Relaxed point defects in V2O5 (Pnma)

Each is one defect in a periodic cell, named by the atoms that it adds and removes. Nearby atoms may have rearranged, and its site needn't be the most stable one. Unless it was free, the lattice is the bulk crystal's, which may come from another functional.

O in place of one V atom (O61V23, charge +2, atomic moments summing to 2.4 μB), loosely relaxed in r2SCAN+rVV10:
84
Lattice="0 0 9.8492 9.8969 0 0 0 10.666 0" pbc="T T T"
O 3.006 0.881 0.111
O 0.616 2.637 0.44
V 3.759 4.466 0.375
O 4.281 6.22 0.425
V 3.763 7.984 0.363
O 4.383 2.707 0.486
O 0.677 6.219 0.472
O 4.399 9.736 0.526
O 0.615 9.81 0.456
V 0.433 0.891 0.973
O 7.051 2.612 0.984
O 7.12 9.809 0.988
V 0.684 4.452 1.081
O 7.125 6.22 1.084
V 0.691 7.99 1.086
O 2.391 0.894 1.312
O 2.389 4.411 1.531
O 2.394 8.024 1.53
O 4.855 4.376 2.436
O 4.857 8.07 2.438
O 4.864 0.894 2.543
O 9.797 0.899 2.467
O 9.784 4.429 2.462
O 9.79 8.009 2.466
O 7.331 4.431 3.437
O 7.332 8.008 3.44
O 7.377 0.891 3.469
O 2.11 2.623 3.766
O 2.175 6.22 3.812
O 2.108 9.822 3.759
V 5.659 0.891 3.917
V 5.629 4.432 3.856
V 5.63 8.014 3.857
O 5.534 6.22 4.442
O 5.588 2.68 4.532
O 9.228 6.222 4.499
O 5.587 9.767 4.529
O 9.196 2.669 4.556
O 9.196 9.777 4.553
V 8.654 4.459 4.69
V 8.653 7.99 4.69
V 8.635 0.89 4.753
V 1.247 2.66 5.106
V 1.276 6.222 5.128
V 1.248 9.783 5.101
O 0.689 0.89 5.312
O 0.712 4.443 5.282
O 0.714 8.002 5.281
O 4.354 4.44 5.416
O 4.36 8.002 5.421
O 4.39 0.892 5.47
V 4.283 2.673 6.047
O 7.766 4.497 6.011
V 4.279 6.221 6.022
O 7.768 7.953 6.013
V 4.286 9.772 6.047
O 7.732 0.887 6.069
O 2.562 2.65 6.37
O 2.563 6.221 6.409
O 2.561 9.796 6.363
O 0.118 2.658 7.359
O 0.136 6.221 7.364
O 5.042 6.208 7.437
O 0.129 9.79 7.37
O 4.989 2.675 7.506
O 4.988 9.776 7.504
O 7.531 2.828 8.242
O 7.539 9.609 8.243
O 7.563 6.226 8.348
V 9.2 2.702 8.729
V 9.206 9.743 8.736
O 2.953 4.277 8.843
V 9.277 6.223 8.769
O 2.948 8.179 8.84
O 2.23 0.867 8.963
O 5.911 0.872 9.276
O 9.09 0.891 9.384
O 9.32 4.45 9.396
O 9.332 7.994 9.396
V 6.196 2.614 9.452
O 5.709 4.463 9.47
O 5.69 7.974 9.455
V 6.237 9.767 9.496
V 6.269 6.233 9.579

O in place of one V atom (O61V23, charge -2, atomic moments summing to 0.9 μB), loosely relaxed in r2SCAN+rVV10:
84
Lattice="0 0 9.8492 9.8969 0 0 0 10.666 0" pbc="T T T"
O 0.701 2.844 0.175
V 3.689 4.445 0.17
V 3.69 7.998 0.172
O 0.7 9.597 0.175
V 3.694 0.889 0.336
O 4.24 2.682 0.409
O 0.595 6.22 0.367
O 4.261 6.221 0.382
O 4.238 9.763 0.412
V 0.618 4.434 0.963
V 0.617 8.008 0.963
O 7.103 6.22 1.141
O 7.038 2.637 1.215
O 7.038 9.809 1.213
O 2.377 4.512 1.365
O 2.376 7.928 1.365
O 1.108 0.886 1.49
O 2.595 0.893 1.793
O 9.792 4.324 2.412
O 9.79 8.119 2.412
O 0.417 0.902 2.539
O 4.959 0.889 2.478
O 4.824 4.451 2.51
O 4.822 7.994 2.511
O 7.336 4.439 3.4
O 7.335 8.005 3.397
O 7.419 0.89 3.526
O 2.182 6.22 3.802
V 5.69 0.89 3.898
O 2.159 2.662 3.942
V 5.636 4.445 3.88
V 5.636 8 3.88
O 2.156 9.784 3.933
O 9.218 6.222 4.428
O 5.602 2.668 4.507
O 5.586 6.222 4.505
O 5.603 9.777 4.508
O 9.192 2.648 4.564
V 8.657 4.445 4.623
V 8.658 7.999 4.617
O 9.192 9.798 4.56
V 8.647 0.889 4.841
V 1.247 6.222 5.096
V 1.236 2.677 5.246
V 1.236 9.769 5.24
O 0.694 4.458 5.265
O 0.695 7.987 5.26
O 0.673 0.889 5.404
O 4.32 0.889 5.36
O 4.305 4.438 5.383
O 4.306 8.007 5.383
O 7.757 4.495 5.941
O 7.758 7.952 5.937
V 4.256 2.662 6.003
V 4.228 6.222 5.984
V 4.256 9.783 6.003
O 7.716 0.888 6.135
O 2.508 6.224 6.379
O 2.556 2.639 6.477
O 2.554 9.803 6.471
O 0.07 2.806 7.269
O 9.891 6.22 7.344
O 0.069 9.634 7.269
O 5.05 2.648 7.384
O 4.973 6.222 7.389
O 5.046 9.797 7.386
O 7.384 6.223 8.357
O 7.488 2.735 8.486
O 7.486 9.708 8.484
O 2.902 4.455 8.629
O 2.904 7.989 8.63
V 9.317 2.638 8.746
V 9.315 9.801 8.745
V 9.124 6.22 8.763
O 2.671 0.888 8.966
O 9.225 0.887 9.049
O 9.104 4.498 9.416
O 9.103 7.942 9.417
O 5.608 0.89 9.494
O 5.642 4.446 9.513
O 5.641 7.998 9.515
V 6.223 2.662 9.688
V 6.188 6.222 9.676
V 6.222 9.783 9.687

V in place of one O atom (O59V25, charge +3, atomic moments summing to 3.8 μB), loosely relaxed in r2SCAN+rVV10:
84
Lattice="0 0 9.8492 9.8969 0 0 0 10.666 0" pbc="T T T"
O 0.588 2.69 0.255
V 3.712 4.467 0.276
V 3.712 7.976 0.276
O 0.588 9.756 0.258
V 1.025 0.89 0.396
O 0.615 6.223 0.411
O 4.378 2.724 0.501
O 4.263 6.222 0.459
O 4.379 9.719 0.501
V 4.156 0.889 0.653
V 0.658 4.45 1.003
V 0.657 7.996 1.005
O 7.217 2.779 1.061
O 7.16 6.221 1.058
O 7.22 9.667 1.06
O 2.355 4.341 1.468
O 2.356 8.103 1.467
O 1.106 0.892 2.12
O 9.754 4.366 2.384
O 9.754 8.078 2.386
O 4.782 4.466 2.53
O 4.783 7.978 2.532
O 4.325 0.888 2.551
V 2.512 0.888 3.274
O 7.165 0.887 3.394
O 7.278 4.426 3.392
O 7.28 8.019 3.393
O 2.188 6.22 3.729
V 5.562 0.889 3.915
V 5.598 4.459 3.903
V 5.6 7.985 3.904
O 2.191 2.422 4.052
O 2.188 10.019 4.052
O 9.218 6.221 4.381
O 5.51 2.625 4.509
O 9.137 2.603 4.456
O 5.54 6.221 4.534
O 5.511 9.818 4.51
O 9.138 9.838 4.467
V 8.643 4.442 4.573
V 8.642 7.999 4.576
V 8.57 0.89 4.741
V 1.249 6.22 5.015
O 0.707 4.426 5.169
O 0.705 8.015 5.171
O 4.258 0.889 5.398
O 0.538 0.89 5.519
V 1.131 2.673 5.497
O 4.318 4.416 5.467
O 4.32 8.026 5.468
V 1.129 9.767 5.497
O 7.812 4.472 5.931
O 7.807 7.967 5.933
O 7.577 0.893 5.985
V 4.226 6.221 6.049
V 4.246 2.686 6.095
V 4.246 9.758 6.096
O 2.494 6.221 6.334
O 2.538 2.605 6.591
O 2.537 9.839 6.588
O 0.036 2.882 7.177
O 0.038 9.563 7.18
O 0.041 6.224 7.287
O 5.051 2.606 7.473
O 4.935 6.221 7.479
O 5.049 9.839 7.474
O 7.502 2.612 8.308
O 7.47 6.222 8.298
O 7.501 9.833 8.306
V 9.201 2.751 8.627
V 9.201 9.694 8.628
V 9.187 6.223 8.695
O 2.878 4.426 8.768
O 2.88 8.018 8.767
O 9.469 0.889 9.031
O 9.228 4.459 9.325
O 9.227 7.986 9.327
O 5.677 4.466 9.435
O 5.679 7.978 9.436
O 2.602 0.889 9.554
O 5.751 0.888 9.63
V 6.263 2.763 9.634
V 6.242 6.222 9.605
V 6.265 9.681 9.634

V in place of one O atom (O59V25, charge +5, atomic moments summing to 1.8 μB), loosely relaxed in r2SCAN+rVV10:
84
Lattice="0 0 9.8492 9.8969 0 0 0 10.666 0" pbc="T T T"
O 0.563 2.667 0.272
V 3.688 4.476 0.259
V 3.687 7.965 0.258
O 0.564 9.778 0.273
V 0.977 0.89 0.439
O 0.628 6.222 0.409
O 4.327 2.653 0.502
O 4.207 6.222 0.461
O 4.326 9.79 0.503
V 4.152 0.887 0.643
O 7.222 2.775 1.048
V 0.642 4.458 1.007
V 0.643 7.987 1.007
O 7.224 9.669 1.047
O 7.119 6.223 1.078
O 2.347 4.297 1.447
O 2.347 8.146 1.446
O 0.988 0.892 2.16
O 9.756 4.395 2.396
O 9.758 8.048 2.397
O 4.783 4.415 2.517
O 4.785 8.028 2.518
O 4.315 0.889 2.555
V 2.484 0.891 3.192
O 7.179 0.888 3.394
O 7.278 4.41 3.389
O 7.28 8.034 3.389
O 2.166 6.222 3.715
V 5.58 0.888 3.916
V 5.595 4.454 3.891
V 5.597 7.987 3.891
O 2.21 2.329 4.027
O 2.205 10.118 4.026
O 9.183 2.606 4.442
O 9.253 6.222 4.412
O 9.183 9.838 4.447
O 5.545 2.61 4.532
V 8.647 4.44 4.547
O 5.533 6.221 4.499
V 8.647 8.002 4.55
O 5.546 9.832 4.532
V 8.595 0.89 4.729
V 1.27 6.223 5.026
O 0.765 4.389 5.149
O 0.765 8.056 5.152
O 4.319 0.887 5.441
O 4.344 4.408 5.47
O 4.347 8.034 5.471
V 1.096 9.767 5.549
O 0.521 0.89 5.558
V 1.097 2.681 5.551
O 7.851 4.454 5.924
O 7.85 7.987 5.926
O 7.622 0.891 5.988
V 4.249 6.22 6.045
V 4.291 2.679 6.101
V 4.292 9.762 6.101
O 2.51 6.222 6.328
O 2.544 2.591 6.525
O 2.544 9.849 6.521
O 0.054 2.872 7.191
O 0.055 9.574 7.192
O 0.033 6.221 7.274
O 5.032 2.612 7.513
O 4.949 6.22 7.477
O 5.03 9.832 7.514
O 7.492 2.652 8.292
O 7.465 6.221 8.325
O 7.492 9.793 8.29
V 9.191 2.748 8.633
V 9.191 9.696 8.633
O 2.876 4.428 8.743
V 9.192 6.222 8.688
O 2.877 8.014 8.741
O 9.414 0.889 9.059
O 9.237 4.455 9.329
O 9.236 7.989 9.329
O 5.637 4.452 9.477
O 5.637 7.993 9.476
O 2.564 0.889 9.604
O 5.761 0.888 9.623
V 6.274 2.76 9.62
V 6.225 6.222 9.613
V 6.276 9.684 9.62

V in place of one O atom (O59V25, charge +7), loosely relaxed in r2SCAN+rVV10:
84
Lattice="0 0 9.8492 9.8969 0 0 0 10.666 0" pbc="T T T"
V 3.685 4.491 0.046
V 3.633 8.045 0.139
O 4.153 6.252 0.245
O 4.243 2.662 0.302
O 4.242 9.875 0.334
O 0.539 6.233 0.42
V 3.907 0.935 0.688
O 0.383 2.714 0.685
O 7.289 2.82 0.752
O 7.287 9.72 0.799
O 0.376 9.836 0.772
V 0.641 4.504 1.025
O 6.959 6.235 1.072
V 0.611 8.001 1.15
V 0.48 0.926 1.26
O 2.323 0.96 1.311
O 2.306 4.435 1.316
O 2.344 8.03 1.398
O 4.769 0.942 2.323
O 4.847 8.095 2.337
O 4.863 4.419 2.365
O 9.738 4.646 2.549
O 9.831 7.836 2.589
O 9.842 1.007 2.756
O 7.26 0.987 3.407
O 7.272 7.979 3.447
O 2.061 2.729 3.743
O 7.288 4.519 3.743
O 2.044 9.756 3.68
V 5.584 0.932 3.786
V 5.437 4.493 3.844
V 5.533 8.043 3.772
O 2.117 6.294 3.978
V 8.932 4.561 4.091
O 5.512 2.707 4.44
O 5.376 6.257 4.367
O 5.533 9.843 4.414
O 9.124 9.832 4.458
O 9.133 2.783 4.555
V 8.573 0.939 4.704
O 9.127 6.217 4.694
V 8.541 8.05 4.694
V 1.156 2.737 5.045
V 1.109 9.775 4.957
O 4.313 0.934 5.272
O 4.135 4.438 5.331
O 0.696 4.463 5.325
V 1.237 6.297 5.307
O 4.183 8.097 5.328
O 0.564 0.934 5.408
O 0.659 8.096 5.39
V 4.233 2.692 5.93
V 4.247 9.823 5.913
O 7.655 0.9 5.994
V 4.178 6.29 5.958
O 7.692 8.115 6.029
O 2.422 10.173 6.317
O 2.436 2.332 6.374
O 2.513 6.268 6.544
O 4.99 2.653 7.33
O 0.041 6.306 7.322
O 5.062 6.268 7.277
O 4.975 9.856 7.326
V 1.656 0.872 7.398
O 0.31 2.18 7.801
O 0.324 10.287 7.858
O 7.516 2.704 8.127
O 7.518 9.846 8.183
O 7.481 6.212 8.341
O 2.697 0.897 8.636
O 2.825 4.39 8.568
O 2.792 8.161 8.647
V 9.183 6.28 8.726
V 9.048 2.647 8.945
V 9.039 9.848 9.013
O 9.358 4.435 9.285
O 5.573 4.464 9.33
V 6.2 2.723 9.413
O 5.591 8.059 9.37
O 9.273 8.077 9.382
O 5.671 0.932 9.454
V 6.199 9.79 9.458
V 6.144 6.269 9.559
O 8.977 0.934 9.744

V in place of one O atom (O59V25, charge +4, atomic moments summing to 2.8 μB), loosely relaxed in r2SCAN+rVV10:
84
Lattice="0 0 9.8492 9.8969 0 0 0 10.666 0" pbc="T T T"
V 3.706 4.466 0.25
V 3.706 7.977 0.246
O 0.576 2.672 0.261
O 0.573 9.775 0.264
V 0.998 0.89 0.417
O 0.621 6.223 0.405
O 4.356 2.71 0.498
O 4.237 6.223 0.45
O 4.36 9.732 0.493
V 4.151 0.888 0.664
V 0.655 4.456 1.004
V 0.654 7.99 1.003
O 7.206 2.776 1.065
O 7.137 6.222 1.079
O 7.211 9.668 1.059
O 2.35 4.33 1.447
O 2.351 8.118 1.442
O 1.033 0.893 2.134
O 9.765 4.389 2.394
O 9.768 8.055 2.395
O 4.784 4.448 2.527
O 4.786 7.998 2.527
O 4.318 0.886 2.563
V 2.497 0.888 3.234
O 7.186 0.886 3.397
O 7.28 4.434 3.397
O 7.282 8.011 3.402
O 2.169 6.223 3.731
V 5.578 0.888 3.918
V 5.591 4.458 3.902
V 5.591 7.986 3.903
O 2.203 2.369 4.03
O 2.197 10.074 4.03
O 9.166 2.607 4.445
O 9.255 6.221 4.415
O 5.53 2.633 4.523
O 5.532 6.222 4.532
O 5.531 9.808 4.527
O 9.165 9.835 4.454
V 8.644 4.44 4.551
V 8.644 8.001 4.557
V 8.577 0.889 4.732
V 1.263 6.223 5.036
O 0.756 4.39 5.157
O 0.756 8.052 5.163
O 4.299 0.888 5.418
O 0.515 0.89 5.541
V 1.106 2.678 5.53
O 4.319 4.416 5.473
O 4.317 8.026 5.474
V 1.104 9.768 5.531
O 7.85 4.457 5.931
O 7.851 7.981 5.938
O 7.6 0.892 5.989
V 4.279 2.683 6.089
V 4.238 6.22 6.054
V 4.279 9.759 6.09
O 2.496 6.219 6.342
O 2.537 2.585 6.533
O 2.536 9.859 6.531
O 0.044 2.862 7.185
O 0.046 9.585 7.188
O 0.035 6.221 7.277
O 5.037 2.606 7.489
O 4.949 6.221 7.481
O 5.036 9.837 7.491
O 7.491 2.636 8.304
O 7.472 6.219 8.317
O 7.491 9.812 8.299
V 9.186 2.747 8.632
V 9.184 9.698 8.632
O 2.879 4.42 8.739
V 9.191 6.222 8.691
O 2.88 8.021 8.735
O 9.421 0.89 9.06
O 9.236 4.454 9.327
O 9.234 7.99 9.327
O 5.661 4.464 9.448
O 5.665 7.978 9.445
O 2.572 0.887 9.581
O 5.744 0.89 9.627
V 6.255 2.761 9.637
V 6.236 6.221 9.618
V 6.256 9.682 9.634

V in place of one O atom (O59V25, charge +6, atomic moments summing to 1 μB), loosely relaxed in r2SCAN+rVV10:
84
Lattice="0 0 9.8492 9.8969 0 0 0 10.666 0" pbc="T T T"
V 3.681 4.489 0.04
V 3.627 8.047 0.13
O 4.138 6.251 0.236
O 4.22 2.669 0.312
O 4.218 9.871 0.341
O 0.563 6.23 0.422
V 3.853 0.933 0.645
O 0.398 2.713 0.672
O 7.221 2.816 0.813
O 7.227 9.73 0.847
O 0.383 9.838 0.762
V 0.641 4.505 1.022
O 6.945 6.234 1.063
V 0.608 8.004 1.148
V 0.478 0.925 1.259
O 2.303 4.434 1.319
O 2.314 0.959 1.376
O 2.343 8.028 1.395
O 4.777 0.941 2.284
O 4.851 8.075 2.33
O 4.853 4.435 2.36
O 9.729 4.64 2.553
O 9.827 7.834 2.586
O 9.816 1.01 2.748
O 7.265 0.986 3.42
O 7.287 7.977 3.446
O 2.064 2.744 3.744
O 7.298 4.513 3.732
O 2.052 9.741 3.685
V 5.576 0.931 3.755
V 5.448 4.495 3.833
V 5.546 8.043 3.762
O 2.113 6.29 3.969
V 8.941 4.55 4.099
O 5.509 2.711 4.408
O 5.401 6.257 4.366
O 5.525 9.841 4.375
O 9.142 9.832 4.475
O 9.143 2.779 4.569
V 8.589 0.937 4.707
O 9.126 6.215 4.694
V 8.555 8.055 4.699
V 1.148 9.773 4.986
V 1.188 2.739 5.067
O 4.328 0.937 5.247
O 0.696 4.468 5.329
O 4.16 4.452 5.323
V 1.237 6.294 5.302
O 4.21 8.086 5.312
O 0.6 0.935 5.409
O 0.652 8.084 5.381
V 4.241 2.695 5.919
V 4.239 9.825 5.9
O 7.687 0.89 6.008
V 4.191 6.296 5.95
O 7.697 8.116 6.029
O 2.456 10.115 6.303
O 2.473 2.39 6.362
O 2.523 6.274 6.53
O 5.004 2.647 7.317
O 0.051 6.316 7.335
O 5.067 6.278 7.278
O 4.978 9.863 7.31
V 1.663 0.886 7.442
O 0.278 2.237 7.753
O 0.285 10.223 7.815
O 7.508 2.711 8.163
O 7.504 9.837 8.208
O 7.481 6.211 8.341
O 2.808 4.389 8.568
O 2.776 8.157 8.643
O 2.694 0.909 8.72
V 9.185 6.285 8.737
V 9.067 2.643 8.932
V 9.055 9.846 8.993
O 9.347 4.449 9.312
O 5.561 4.466 9.321
O 5.658 0.932 9.445
V 6.186 2.717 9.436
O 5.576 8.058 9.365
O 9.255 8.057 9.417
V 6.136 6.271 9.545
V 6.186 9.799 9.472
O 8.981 0.936 9.738
